Relaxed structures from a DFT study of the reaction Mg (adatom) + Al (top layer) → Mg (top layer) + Al (adatom) (incorporation of an adatom) on clean AlN(10-10)

They can include metastable forms and reference structures, such as a clean host or a free molecule. Learned potentials proposed many of the starting structures, and made any amorphous part.

A slab (Al48H16MgN48), relaxed in r2SCAN+rVV10 with the first 48 atoms held:
113
Lattice="12.4152 0 0 0 9.9456 0 0 0 22.5" pbc="T T F"
H 0 4.48 6
H 3.104 4.48 6
H 6.208 4.48 6
H 9.311 4.48 6
H 0 9.453 6
H 3.104 9.453 6
H 6.208 9.453 6
H 9.311 9.453 6
H 0 2.213 6.542
H 3.104 2.213 6.542
H 6.208 2.213 6.542
H 9.311 2.213 6.542
H 0 7.186 6.542
H 3.104 7.186 6.542
H 6.208 7.186 6.542
H 9.311 7.186 6.542
Al 0 0 7.501
Al 3.104 0 7.501
Al 6.208 0 7.501
Al 9.311 0 7.501
N 0 1.898 7.501
N 3.104 1.898 7.501
N 6.208 1.898 7.501
N 9.311 1.898 7.501
Al 0 4.973 7.501
Al 3.104 4.973 7.501
Al 6.208 4.973 7.501
Al 9.311 4.973 7.501
N 0 6.871 7.501
N 3.104 6.871 7.501
N 6.208 6.871 7.501
N 9.311 6.871 7.501
Al 1.552 2.486 8.397
Al 4.656 2.486 8.397
Al 7.76 2.486 8.397
Al 10.863 2.486 8.397
N 1.552 4.385 8.397
N 4.656 4.385 8.397
N 7.76 4.385 8.397
N 10.863 4.385 8.397
Al 1.552 7.459 8.397
Al 4.656 7.459 8.397
Al 7.76 7.459 8.397
Al 10.863 7.459 8.397
N 1.552 9.357 8.397
N 4.656 9.357 8.397
N 7.76 9.357 8.397
N 10.863 9.357 8.397
N 1.563 1.882 10.167
N 4.653 1.881 10.184
N 7.762 1.887 10.181
N 10.855 1.876 10.166
Al 1.579 4.94 10.176
Al 4.654 4.923 10.225
Al 7.75 4.925 10.219
Al 10.846 4.947 10.171
N 1.55 6.846 10.172
N 4.652 6.838 10.181
N 7.766 6.839 10.179
N 10.861 6.85 10.177
Al 1.568 9.924 10.189
Al 4.659 9.918 10.201
Al 7.75 9.921 10.199
Al 10.854 9.915 10.188
Al 0.003 2.461 11.001
N -0.001 4.356 11.027
Al 0.003 7.483 11.008
Al 3.106 7.46 11.048
Al 9.305 7.457 11.047
Al 3.118 2.467 11.104
Al 6.194 2.464 11.109
Al 9.311 2.478 11.052
N 3.077 4.363 11.142
N 6.206 4.357 11.121
N 9.34 4.368 11.129
Al 6.208 7.455 11.051
N 0.001 9.35 11.066
N 3.103 9.34 11.086
N 6.209 9.335 11.084
N 9.31 9.343 11.092
N 12.396 1.858 12.804
Al 0 4.979 12.753
N 6.27 1.825 12.883
N 3.044 1.853 12.888
N 9.337 1.88 12.897
N 3.046 6.826 12.869
N 6.238 6.83 12.859
N 9.342 6.816 12.899
N 12.407 6.846 12.852
Al 0.002 9.914 12.919
Al 3.105 4.933 13.016
Al 6.189 4.931 13.01
Al 9.327 4.927 12.993
Al 3.119 9.914 12.967
Al 6.206 9.895 12.975
Al 9.296 9.915 12.959
Al 1.52 2.501 13.539
Al 7.758 2.594 13.525
Al 1.543 7.619 13.499
Al 7.766 7.558 13.529
Al 10.866 7.62 13.503
Al 10.89 2.51 13.578
Al 4.651 7.468 13.559
N 4.651 9.245 13.718
N 7.774 9.302 13.74
N 1.535 9.355 13.727
N 10.87 9.361 13.714
N 1.403 4.334 13.828
N 7.789 4.348 13.761
N 10.991 4.346 13.816
Mg 4.668 2.577 13.853
N 4.634 4.549 13.859
Al 12.411 4.141 15.197
